Relaxed structures: R-3m PdCoO2(0001) on P63/mmc AlTi4N3(0001)

13 cells of PdCoO2(0001) on 12 of AlTi4N3(0001), with [7-5-20] along [1-100]; the film is strained by +1.6% and +1.6% in the plane and −0.4% along its normal. The learned potential PET-MAD placed the film on the substrate, for up to three pairs of terminations. DFT then relaxed up to 6 Å on each side of the interface, with the rest of the substrate held and the rest of the film rigid, and the same atoms of each slab alone.

The interface (12 Al, 26 Co, 36 N, 52 O, 26 Pd and 48 Ti atoms), relaxed in r2SCAN+rVV10:
200
Lattice="0 10.3178 0 -8.9354 -5.1589 0 0 0 34.56" pbc="T T F"
Al -5.961 -1.724 6.644
Al -7.45 0.855 6.644
Al -4.472 0.855 6.644
Al -1.493 0.855 6.644
Al -5.961 3.435 6.644
Al -2.982 3.435 6.644
Al -0.004 3.435 6.644
Al -7.45 6.014 6.644
Al -4.472 6.014 6.644
Al -1.493 6.014 6.644
Al -2.982 8.594 6.644
Al -0.004 8.593 6.644
Ti -7.45 -2.581 8.865
Ti -4.472 -2.581 8.865
Ti -5.961 -0.001 8.865
Ti -2.983 -0.001 8.865
Ti -0.004 -0.001 8.865
Ti -7.45 2.578 8.865
Ti -4.472 2.578 8.865
Ti -1.494 2.578 8.865
Ti -5.961 5.158 8.865
Ti -2.983 5.157 8.865
Ti -0.004 5.158 8.865
Ti -1.494 7.737 8.865
N -5.961 -3.44 10.018
N -7.45 -0.861 10.018
N -4.471 -0.86 10.018
N -1.493 -0.861 10.018
N -5.961 1.719 10.018
N -2.982 1.719 10.018
N -0.004 1.719 10.018
N -7.45 4.298 10.018
N -4.471 4.298 10.018
N -1.493 4.298 10.018
N -2.982 6.878 10.018
N -0.004 6.878 10.018
Ti -7.453 -4.3 11.214
Ti -5.964 -1.721 11.214
Ti -2.985 -1.721 11.214
Ti -7.453 0.859 11.214
Ti -4.474 0.859 11.214
Ti -1.496 0.859 11.214
Ti -5.964 3.438 11.214
Ti -2.985 3.438 11.214
Ti -0.007 3.438 11.214
Ti -4.474 6.018 11.214
Ti -1.496 6.018 11.214
Ti -0.007 8.597 11.214
N -4.474 2.581 12.449
N -1.5 2.579 12.449
N -2.984 5.157 12.448
N -7.46 -2.577 12.454
N -5.96 0.004 12.454
N -2.984 -0.004 12.456
N -0.014 0 12.459
N -7.451 2.584 12.458
N -5.969 5.16 12.457
N -0.004 5.163 12.455
N -4.474 7.732 12.454
N -1.493 7.733 12.458
Ti -5.978 -3.432 13.707
Ti -7.44 -0.852 13.709
Ti -4.475 -0.876 13.71
Ti -8.924 1.732 13.726
Ti -5.95 1.725 13.717
Ti -2.991 1.713 13.718
Ti -0.019 1.729 13.716
Ti -7.473 4.311 13.728
Ti -4.48 4.305 13.718
Ti -1.489 4.299 13.718
Ti -2.99 6.863 13.716
Ti -1.498 9.438 13.728
N -7.498 -4.288 14.93
N -5.961 -1.723 14.915
N -7.416 0.895 14.927
N -4.458 0.864 14.918
N -1.521 0.867 14.903
N -2.983 3.436 14.865
N -0.017 3.448 14.92
N -5.943 3.455 14.905
N -4.473 5.999 14.917
N -1.487 5.99 14.902
N -2.968 8.55 14.928
N -0.004 8.598 14.968
Ti -7.46 -2.554 16.069
Ti -3.014 -0.06 16.061
Ti -8.875 0.004 16.056
Ti -5.933 -0.004 16.069
Ti -0.07 0.019 16.102
Ti -7.403 2.628 16.104
Ti -4.459 2.618 16.089
Ti -1.536 2.569 16.09
Ti -2.953 5.124 16.084
Ti -5.994 5.212 16.059
Ti -4.489 7.709 16.069
Ti -1.473 7.673 16.095
Pd -6.208 -3.362 18.137
Pd -4.442 -1.117 18.138
Pd -7.271 -0.705 18.137
Pd -2.354 0.911 18.161
Pd -5.354 1.459 18.156
Pd -8.206 1.957 18.208
Pd -0.079 2.346 18.153
Pd -2.988 3.424 18.17
Pd -5.482 4.156 18.164
Pd -8.056 4.775 18.207
Pd -1.12 5.229 18.157
Pd -3.526 6.456 18.156
Pd -1.664 8.678 18.206
O -6.428 -3.317 20.28
O -4.379 -1.32 20.282
O -7.131 -0.542 20.281
O -2.318 0.657 20.299
O -5.072 1.448 20.29
O -7.818 2.238 20.298
O -0.245 2.63 20.287
O -3 3.431 20.303
O -5.747 4.23 20.299
O -8.494 5.015 20.297
O -0.939 5.412 20.296
O -3.685 6.218 20.291
O -1.628 8.202 20.299
Co -8.039 -3.711 21.231
Co -5.98 -1.726 21.226
Co -8.728 -0.935 21.232
Co -1.169 -0.535 21.24
Co -3.921 0.259 21.234
Co -6.669 1.05 21.233
Co -1.853 2.241 21.239
Co -4.606 3.035 21.24
Co -7.354 3.829 21.24
Co -2.543 5.022 21.239
Co -5.291 5.816 21.234
Co -0.482 7.003 21.24
Co -3.232 7.801 21.234
O -7.58 -2.126 22.171
O -2.774 -0.93 22.176
O -5.526 -0.142 22.173
O -8.273 0.651 22.175
O -0.705 1.052 22.176
O -3.459 1.844 22.177
O -6.209 2.635 22.176
O -1.394 3.83 22.177
O -4.148 4.624 22.177
O -6.893 5.417 22.175
O -2.088 6.61 22.176
O -4.835 7.405 22.173
O -0.023 8.591 22.178
Pd -7.582 -2.123 24.165
Pd -2.771 -0.932 24.165
Pd -5.52 -0.138 24.165
Pd -8.269 0.655 24.165
Pd -0.709 1.052 24.165
Pd -3.458 1.846 24.165
Pd -6.207 2.639 24.165
Pd -1.396 3.83 24.165
Pd -4.145 4.624 24.165
Pd -6.895 5.417 24.165
Pd -2.083 6.608 24.165
Pd -4.833 7.401 24.165
Pd -0.021 8.592 24.165
O -7.582 -2.12 26.13
O -2.77 -0.93 26.13
O -5.52 -0.136 26.13
O -8.269 0.657 26.13
O -0.708 1.054 26.13
O -3.458 1.848 26.13
O -6.207 2.642 26.13
O -1.396 3.832 26.13
O -4.145 4.626 26.13
O -6.894 5.42 26.13
O -2.083 6.61 26.13
O -4.832 7.404 26.13
O -0.021 8.594 26.13
Co -6.437 -3.31 27.095
Co -4.375 -1.326 27.095
Co -7.124 -0.532 27.095
Co -2.313 0.658 27.095
Co -5.062 1.452 27.095
Co -7.812 2.245 27.095
Co -0.251 2.642 27.095
Co -3 3.436 27.095
Co -5.75 4.23 27.095
Co -8.499 5.023 27.095
Co -0.938 5.42 27.095
Co -3.688 6.214 27.095
Co -1.626 8.198 27.095
O -8.04 -3.707 27.942
O -5.978 -1.723 27.942
O -8.728 -0.929 27.942
O -1.167 -0.532 27.942
O -3.916 0.261 27.942
O -6.666 1.055 27.942
O -1.854 2.245 27.942
O -4.604 3.039 27.942
O -7.353 3.833 27.942
O -2.542 5.023 27.942
O -5.291 5.817 27.942
O -0.48 7.008 27.942
O -3.229 7.801 27.942

The strained slab of R-3m PdCoO2(0001) alone (26 Co, 52 O and 26 Pd atoms), relaxed in r2SCAN+rVV10:
104
Lattice="0 10.3178 0 -8.9354 -5.1589 0 0 0 23.04" pbc="T T F"
Pd -6.44 -3.311 6.677
Pd -4.378 -1.327 6.677
Pd -7.127 -0.533 6.677
Pd -2.316 0.657 6.678
Pd -5.065 1.451 6.678
Pd -7.815 2.244 6.678
Pd -0.254 2.641 6.678
Pd -3.003 3.435 6.677
Pd -5.753 4.229 6.677
Pd -8.502 5.022 6.678
Pd -0.941 5.419 6.678
Pd -3.691 6.213 6.677
Pd -1.629 8.197 6.678
O -6.436 -3.317 8.708
O -4.374 -1.333 8.708
O -7.124 -0.54 8.708
O -2.312 0.651 8.708
O -5.061 1.445 8.709
O -7.811 2.238 8.709
O -0.25 2.635 8.709
O -2.999 3.429 8.708
O -5.748 4.223 8.708
O -8.498 5.016 8.709
O -0.937 5.413 8.709
O -3.687 6.206 8.708
O -1.625 8.191 8.709
Co -8.04 -3.714 9.648
Co -5.978 -1.73 9.648
Co -8.727 -0.937 9.648
Co -1.167 -0.54 9.648
Co -3.916 0.254 9.648
Co -6.665 1.047 9.648
Co -1.854 2.238 9.648
Co -4.603 3.032 9.648
Co -7.352 3.825 9.648
Co -2.541 5.016 9.648
Co -5.291 5.81 9.648
Co -0.479 7 9.648
Co -3.229 7.793 9.648
O -7.581 -2.127 10.592
O -2.771 -0.937 10.592
O -5.519 -0.143 10.592
O -8.269 0.651 10.592
O -0.708 1.047 10.592
O -3.458 1.841 10.592
O -6.207 2.634 10.592
O -1.395 3.825 10.592
O -4.145 4.619 10.592
O -6.895 5.412 10.592
O -2.083 6.603 10.592
O -4.833 7.397 10.592
O -0.02 8.587 10.592
Pd -7.581 -2.126 12.589
Pd -2.769 -0.935 12.589
Pd -5.519 -0.142 12.589
Pd -8.268 0.652 12.589
Pd -0.708 1.049 12.589
Pd -3.457 1.842 12.589
Pd -6.206 2.636 12.589
Pd -1.395 3.826 12.589
Pd -4.144 4.62 12.589
Pd -6.894 5.414 12.589
Pd -2.082 6.604 12.589
Pd -4.832 7.398 12.589
Pd -0.02 8.589 12.589
O -7.581 -2.124 14.554
O -2.769 -0.933 14.554
O -5.519 -0.14 14.554
O -8.268 0.654 14.554
O -0.707 1.051 14.554
O -3.457 1.845 14.554
O -6.206 2.638 14.554
O -1.395 3.829 14.554
O -4.144 4.622 14.554
O -6.893 5.416 14.554
O -2.082 6.607 14.554
O -4.831 7.4 14.554
O -0.02 8.591 14.554
Co -6.436 -3.314 15.52
Co -4.374 -1.329 15.52
Co -7.123 -0.536 15.52
Co -2.312 0.655 15.52
Co -5.061 1.448 15.52
Co -7.811 2.242 15.52
Co -0.25 2.639 15.52
Co -2.999 3.433 15.52
Co -5.749 4.226 15.52
Co -8.498 5.02 15.52
Co -0.937 5.417 15.52
Co -3.686 6.21 15.52
Co -1.625 8.195 15.52
O -8.039 -3.71 16.366
O -5.977 -1.726 16.366
O -8.727 -0.933 16.366
O -1.166 -0.536 16.366
O -3.915 0.258 16.366
O -6.665 1.051 16.366
O -1.853 2.242 16.366
O -4.603 3.036 16.366
O -7.352 3.829 16.366
O -2.541 5.02 16.366
O -5.29 5.814 16.366
O -0.479 7.004 16.366
O -3.228 7.798 16.366

The interface (12 Al, 26 Co, 36 N, 52 O, 26 Pd and 48 Ti atoms), relaxed in r2SCAN+rVV10:
200
Lattice="0 10.3178 0 -8.9354 -5.1589 0 0 0 34.56" pbc="T T F"
Al -5.961 -1.724 6.801
Al -7.45 0.855 6.801
Al -4.472 0.855 6.801
Al -1.493 0.855 6.801
Al -5.961 3.435 6.801
Al -2.982 3.435 6.801
Al -0.004 3.435 6.801
Al -7.45 6.014 6.801
Al -4.472 6.014 6.801
Al -1.493 6.014 6.801
Al -2.982 8.594 6.801
Al -0.004 8.593 6.801
Ti -7.45 -2.581 9.022
Ti -4.472 -2.581 9.022
Ti -5.961 -0.001 9.022
Ti -2.983 -0.001 9.022
Ti -0.004 -0.001 9.022
Ti -7.45 2.578 9.022
Ti -4.472 2.578 9.022
Ti -1.494 2.578 9.022
Ti -5.961 5.158 9.022
Ti -2.983 5.157 9.022
Ti -0.004 5.158 9.022
Ti -1.494 7.737 9.022
N -5.961 -3.44 10.175
N -7.45 -0.861 10.175
N -4.471 -0.86 10.175
N -1.493 -0.861 10.175
N -5.961 1.719 10.175
N -2.982 1.719 10.175
N -0.004 1.719 10.175
N -7.45 4.298 10.175
N -4.471 4.298 10.175
N -1.493 4.298 10.175
N -2.982 6.878 10.175
N -0.004 6.878 10.175
Ti -7.453 -4.3 11.371
Ti -5.964 -1.721 11.371
Ti -2.985 -1.721 11.371
Ti -7.453 0.859 11.371
Ti -4.474 0.859 11.371
Ti -1.496 0.859 11.371
Ti -5.964 3.438 11.371
Ti -2.985 3.438 11.371
Ti -0.007 3.438 11.371
Ti -4.474 6.018 11.371
Ti -1.496 6.018 11.371
Ti -0.007 8.597 11.371
N -7.458 -2.58 12.617
N -4.486 -2.578 12.616
N -5.964 0.008 12.615
N -2.982 0.008 12.616
N -7.449 2.572 12.622
N -4.473 2.59 12.622
N -1.496 2.583 12.617
N -8.934 5.155 12.616
N -5.974 5.158 12.622
N -2.994 5.153 12.616
N -0.006 5.154 12.618
N -1.495 7.727 12.618
Ti -5.998 -3.455 13.887
Ti -7.442 -0.846 13.874
Ti -4.467 -0.849 13.855
Ti -8.919 1.701 13.886
Ti -5.945 1.728 13.883
Ti -2.978 1.75 13.882
Ti -0.003 1.702 13.874
Ti -7.456 4.275 13.884
Ti -4.495 4.308 13.883
Ti -1.514 4.302 13.875
Ti -3.001 6.878 13.858
Ti -1.488 9.448 13.855
N -0.005 3.437 15.035
N -7.491 -4.283 15.1
N -5.977 -1.717 15.073
N -2.986 -1.719 15.076
N -7.452 0.814 15.099
N -4.449 0.875 15.099
N -1.483 0.869 15.082
N -5.963 3.439 15.116
N -2.949 3.461 15.101
N -4.502 6.028 15.101
N -1.492 6.004 15.077
N 0 8.565 15.101
Ti -4.484 -2.564 16.145
Ti -2.972 -0.003 16.144
Ti -1.51 7.73 16.142
Ti -5.948 0.05 16.213
Ti -7.419 2.513 16.243
Ti -4.44 2.636 16.246
Ti -8.909 5.114 16.207
Ti -3.042 5.148 16.213
Ti -6.033 5.163 16.244
Ti -7.469 -2.529 16.258
Ti -1.452 2.572 16.255
Ti -0.046 5.117 16.258
O -5.723 1.726 17.572
O -7.562 4.067 17.584
O -4.612 4.495 17.585
O -0.011 3.426 17.656
O -6.804 -3.703 17.8
O -8.304 1.111 17.798
O -2.786 2.554 17.796
O -6.214 -1.028 17.851
O -0.754 0.702 17.864
O -1.98 5.434 17.858
O -3.476 -0.176 17.98
O -4.085 7.375 17.978
O -1.386 8.231 17.982
Co -8.49 -3.324 18.919
Co -7.788 -0.55 18.919
Co -7.116 2.244 18.92
Co -4.358 3.016 18.921
Co -1.603 3.83 18.918
Co -6.405 5.016 18.917
Co -5.713 -2.564 18.956
Co -5.076 0.219 18.952
Co -2.335 1.044 18.956
Co -3.626 5.794 18.953
Co -0.898 6.636 18.958
Co -2.983 8.583 19.008
Co -0.243 9.42 18.952
O -7.347 -2.152 19.841
O -6.666 0.629 19.841
O -1.162 2.254 19.841
O -5.961 3.425 19.794
O -3.183 4.214 19.843
O -0.437 5.014 19.842
O -8.03 5.434 19.842
O -4.606 -1.355 19.898
O -1.843 -0.52 19.9
O -3.956 1.445 19.855
O -8.679 2.679 19.858
O -5.248 6.152 19.857
O -2.501 6.989 19.899
Pd -5.965 3.427 21.844
Pd -7.343 -2.142 21.856
Pd -4.598 -1.347 21.879
Pd -1.846 -0.531 21.88
Pd -6.658 0.629 21.854
Pd -3.924 1.442 21.863
Pd -1.159 2.245 21.857
Pd -8.704 2.651 21.864
Pd -3.192 4.225 21.855
Pd -0.45 5.012 21.857
Pd -8.039 5.423 21.854
Pd -5.266 6.186 21.864
Pd -2.514 6.996 21.88
O -7.343 -2.128 23.854
O -4.594 -1.335 23.854
O -1.844 -0.541 23.854
O -6.656 0.65 23.854
O -3.906 1.443 23.854
O -1.157 2.237 23.854
O -8.718 2.634 23.854
O -5.968 3.427 23.854
O -3.219 4.221 23.854
O -0.47 5.015 23.854
O -8.03 5.412 23.854
O -5.281 6.205 23.854
O -2.532 6.999 23.854
Co -6.884 -3.715 24.792
Co -6.197 -0.937 24.792
Co -3.447 -0.143 24.792
Co -0.698 0.65 24.792
Co -8.259 1.047 24.792
Co -5.509 1.841 24.792
Co -2.76 2.635 24.792
Co -0.011 3.428 24.792
Co -7.571 3.825 24.792
Co -4.822 4.619 24.792
Co -2.073 5.412 24.792
Co -4.135 7.396 24.792
Co -1.385 8.19 24.792
O -8.488 -3.319 25.714
O -5.739 -2.525 25.714
O -7.801 -0.541 25.714
O -5.052 0.253 25.714
O -2.302 1.047 25.714
O -7.114 2.237 25.714
O -4.364 3.031 25.714
O -1.615 3.825 25.714
O -6.426 5.015 25.714
O -3.677 5.809 25.714
O -0.928 6.602 25.714
O -2.99 8.587 25.714
O -0.24 9.38 25.714
Pd -8.503 -3.323 27.767
Pd -5.753 -2.529 27.767
Pd -7.815 -0.545 27.767
Pd -5.066 0.248 27.767
Pd -2.317 1.042 27.767
Pd -7.128 2.233 27.767
Pd -4.379 3.026 27.767
Pd -1.629 3.82 27.767
Pd -6.441 5.011 27.767
Pd -3.691 5.804 27.767
Pd -0.942 6.598 27.767
Pd -3.004 8.582 27.767
Pd -0.255 9.376 27.767

The strained slab of R-3m PdCoO2(0001) alone (26 Co, 52 O and 26 Pd atoms), relaxed in r2SCAN+rVV10:
104
Lattice="0 10.3178 0 -8.9354 -5.1589 0 0 0 23.04" pbc="T T F"
O -6.871 -3.722 6.655
O -8.934 -1.739 6.656
O -6.184 -0.944 6.655
O -3.435 -0.151 6.656
O -0.685 0.643 6.656
O -8.246 1.04 6.656
O -5.497 1.833 6.655
O -2.747 2.627 6.656
O -7.559 3.818 6.656
O -4.809 4.611 6.656
O -2.06 5.405 6.655
O -4.122 7.389 6.656
O -1.373 8.182 6.655
Co -8.474 -3.326 7.519
Co -5.725 -2.532 7.519
Co -7.787 -0.547 7.519
Co -5.038 0.246 7.519
Co -2.288 1.04 7.519
Co -7.1 2.23 7.519
Co -4.351 3.024 7.519
Co -1.601 3.818 7.519
Co -6.413 5.008 7.519
Co -3.663 5.802 7.519
Co -0.914 6.595 7.519
Co -2.976 8.58 7.519
Co -0.227 9.373 7.519
O -7.329 -2.135 8.483
O -4.58 -1.341 8.483
O -1.831 -0.548 8.483
O -6.642 0.643 8.483
O -3.892 1.436 8.483
O -1.143 2.23 8.483
O -8.704 2.627 8.483
O -5.954 3.421 8.483
O -3.205 4.214 8.483
O -0.456 5.008 8.483
O -8.017 5.404 8.483
O -5.267 6.199 8.483
O -2.518 6.992 8.483
Pd -7.329 -2.135 10.459
Pd -4.58 -1.341 10.459
Pd -1.83 -0.547 10.459
Pd -6.642 0.643 10.459
Pd -3.892 1.437 10.459
Pd -1.143 2.23 10.458
Pd -8.704 2.627 10.458
Pd -5.954 3.421 10.459
Pd -3.205 4.215 10.459
Pd -0.456 5.008 10.459
Pd -8.016 5.405 10.459
Pd -5.267 6.199 10.458
Pd -2.518 6.992 10.459
O -7.328 -2.136 12.456
O -4.579 -1.342 12.456
O -1.83 -0.548 12.456
O -6.641 0.642 12.456
O -3.892 1.436 12.456
O -1.142 2.229 12.456
O -8.703 2.626 12.456
O -5.954 3.42 12.456
O -3.204 4.214 12.456
O -0.455 5.007 12.456
O -8.016 5.404 12.456
O -5.266 6.198 12.456
O -2.517 6.992 12.456
Co -6.869 -3.722 13.393
Co -8.931 -1.738 13.393
Co -6.182 -0.944 13.393
Co -3.433 -0.151 13.393
Co -0.683 0.643 13.393
Co -8.244 1.04 13.393
Co -5.495 1.833 13.393
Co -2.745 2.627 13.393
Co -7.557 3.818 13.393
Co -4.807 4.611 13.393
Co -2.058 5.405 13.393
Co -4.12 7.389 13.393
Co -1.371 8.183 13.393
O -8.474 -3.326 14.316
O -5.724 -2.532 14.316
O -7.786 -0.548 14.316
O -5.037 0.246 14.316
O -2.288 1.039 14.316
O -7.099 2.23 14.316
O -4.349 3.023 14.316
O -1.6 3.817 14.316
O -6.412 5.008 14.316
O -3.662 5.801 14.316
O -0.913 6.595 14.316
O -2.975 8.579 14.316
O -0.226 9.373 14.316
Pd -8.488 -3.331 16.369
Pd -5.739 -2.537 16.369
Pd -7.801 -0.553 16.369
Pd -5.051 0.241 16.369
Pd -2.302 1.035 16.369
Pd -7.113 2.225 16.369
Pd -4.364 3.019 16.369
Pd -1.615 3.812 16.369
Pd -6.426 5.003 16.369
Pd -3.677 5.797 16.369
Pd -0.927 6.59 16.369
Pd -2.989 8.575 16.369
Pd -0.24 9.368 16.369

The interface (12 Al, 26 Co, 36 N, 52 O, 26 Pd and 48 Ti atoms), relaxed in r2SCAN+rVV10:
200
Lattice="0 10.3178 0 -8.9354 -5.1589 0 0 0 34.56" pbc="T T F"
Ti -7.444 -2.586 6.702
Ti -8.934 -0.006 6.702
Ti -5.955 -0.006 6.702
Ti -2.977 -0.006 6.702
Ti -7.444 2.573 6.702
Ti -4.466 2.573 6.702
Ti -1.487 2.573 6.702
Ti -8.934 5.153 6.702
Ti -5.955 5.153 6.702
Ti -2.977 5.153 6.702
Ti -4.466 7.732 6.702
Ti -1.487 7.732 6.702
N -8.934 -1.72 7.836
N -5.956 -1.72 7.836
N -7.445 0.859 7.836
N -4.466 0.859 7.836
N -1.488 0.859 7.836
N -8.934 3.439 7.836
N -5.956 3.439 7.836
N -2.977 3.439 7.836
N -7.445 6.018 7.836
N -4.466 6.018 7.836
N -1.488 6.018 7.836
N -2.977 8.597 7.836
Ti -7.446 -0.861 9.067
Ti -4.467 -0.861 9.067
Ti -5.956 1.719 9.067
Ti -2.978 1.719 9.067
Ti 0.001 1.719 9.067
Ti -7.446 4.298 9.067
Ti -4.467 4.298 9.067
Ti -1.489 4.298 9.067
Ti -5.956 6.877 9.067
Ti -2.978 6.877 9.067
Ti 0.001 6.878 9.067
Ti -1.489 9.457 9.067
N -7.442 -2.581 10.305
N -8.931 -0.001 10.305
N -5.953 -0.001 10.305
N -2.974 -0.001 10.305
N -7.442 2.578 10.305
N -4.463 2.578 10.305
N -1.485 2.578 10.305
N -8.931 5.158 10.305
N -5.953 5.158 10.305
N -2.974 5.158 10.305
N -4.463 7.737 10.305
N -1.485 7.737 10.305
Ti -5.954 -1.721 11.558
Ti -7.443 0.86 11.559
Ti -4.462 0.859 11.558
Ti -1.486 0.863 11.557
Ti -5.945 3.445 11.561
Ti -2.971 3.436 11.568
Ti -0.003 3.44 11.562
Ti -7.436 6.016 11.557
Ti -4.466 6.015 11.569
Ti -1.484 6.021 11.568
Ti -2.972 8.589 11.562
Ti 0.001 8.593 11.557
N -8.93 -3.438 12.748
N -4.471 -0.87 12.75
N -7.444 -0.847 12.75
N -5.938 1.715 12.749
N -7.435 4.298 12.748
N -5.96 -3.441 12.767
N -8.927 1.727 12.768
N -2.965 1.71 12.766
N -4.473 4.298 12.782
N -1.478 4.287 12.782
N -2.966 6.886 12.784
N -1.484 9.452 12.75
Ti -7.45 -2.555 13.88
Ti -4.48 -2.582 13.916
Ti -8.919 0.013 13.915
Ti -5.948 -0.002 13.906
Ti -2.985 -0.026 13.881
Ti -1.469 2.549 13.936
Ti -7.409 2.576 13.88
Ti -4.449 2.56 13.911
Ti -8.925 5.157 13.87
Ti -5.975 5.159 13.935
Ti -2.971 5.154 13.908
Ti -1.466 7.757 13.937
Al -7.857 -3.938 16.157
Al -6.093 -1.692 16.171
Al -1.569 0.306 16.164
Al -4.406 0.73 16.168
Al -7.353 0.977 16.17
Al -2.997 3.416 16.175
Al -8.396 3.642 16.169
Al -1.463 5.988 16.181
Al -4.443 6.051 16.18
Al -5.679 3.53 16.251
Al -0.209 3.616 16.258
Al -3.019 8.329 16.259
Pd -5.96 0.014 18.033
Pd -5.082 -2.756 18.067
Pd -7.75 -2.122 18.078
Pd -3.22 -0.481 18.078
Pd -8.779 0.642 18.069
Pd -0.971 1.403 18.099
Pd -4.001 2.147 18.068
Pd -6.902 2.643 18.077
Pd -1.821 4.009 18.127
Pd -4.599 4.747 18.131
Pd -7.295 5.312 18.113
Pd -2.54 6.763 18.128
Pd -0.721 8.822 18.1
O -5.272 -2.761 20.231
O -8.019 -1.976 20.231
O -3.218 -0.76 20.231
O -5.969 0.017 20.203
O -8.726 0.804 20.233
O -3.911 2.012 20.233
O -6.672 2.789 20.232
O -1.151 1.217 20.252
O -1.847 3.987 20.269
O -4.596 4.781 20.27
O -7.343 5.563 20.257
O -2.533 6.763 20.269
O -0.481 8.751 20.252
Co -6.881 -3.159 21.182
Co -4.822 -1.168 21.168
Co -7.572 -0.383 21.169
Co -0.014 0.018 21.191
Co -2.762 0.819 21.181
Co -5.516 1.605 21.169
Co -8.267 2.395 21.181
Co -0.695 2.794 21.193
Co -3.451 3.59 21.2
Co -6.204 4.38 21.194
Co -1.387 5.573 21.201
Co -4.137 6.369 21.2
Co -2.076 8.357 21.192
O -8.481 -3.554 22.128
O -6.422 -1.567 22.117
O -1.622 -0.371 22.127
O -4.371 0.419 22.117
O -7.116 1.202 22.117
O -2.3 2.398 22.13
O -5.06 3.181 22.127
O -7.808 3.978 22.128
O -0.229 4.383 22.127
O -2.992 5.177 22.138
O -5.743 5.968 22.131
O -0.93 7.165 22.13
O -3.685 7.966 22.127
Pd -8.489 -3.553 24.114
Pd -6.427 -1.569 24.114
Pd -1.616 -0.378 24.114
Pd -4.365 0.416 24.114
Pd -7.114 1.209 24.114
Pd -2.303 2.4 24.114
Pd -5.052 3.193 24.114
Pd -7.802 3.987 24.114
Pd -0.241 4.384 24.114
Pd -2.99 5.178 24.114
Pd -5.74 5.971 24.114
Pd -0.928 7.162 24.114
Pd -3.678 7.956 24.114
O -8.489 -3.55 26.079
O -6.427 -1.566 26.079
O -1.615 -0.376 26.079
O -4.365 0.418 26.079
O -7.114 1.212 26.079
O -2.303 2.402 26.079
O -5.052 3.196 26.079
O -7.802 3.989 26.079
O -0.241 4.386 26.079
O -2.99 5.18 26.079
O -5.74 5.974 26.079
O -0.928 7.164 26.079
O -3.677 7.958 26.079
Co -5.282 -2.756 27.045
Co -8.031 -1.962 27.045
Co -3.22 -0.772 27.045
Co -5.97 0.022 27.045
Co -8.719 0.816 27.045
Co -1.158 1.212 27.045
Co -3.907 2.006 27.045
Co -6.657 2.8 27.045
Co -1.845 3.99 27.045
Co -4.595 4.784 27.045
Co -7.344 5.578 27.045
Co -2.533 6.768 27.045
Co -0.471 8.752 27.045
O -6.886 -3.153 27.891
O -4.824 -1.169 27.891
O -7.573 -0.375 27.891
O -0.012 0.022 27.891
O -2.762 0.815 27.891
O -5.511 1.609 27.891
O -8.26 2.403 27.891
O -0.7 2.8 27.891
O -3.449 3.593 27.891
O -6.198 4.387 27.891
O -1.387 5.577 27.891
O -4.136 6.371 27.891
O -2.074 8.355 27.891
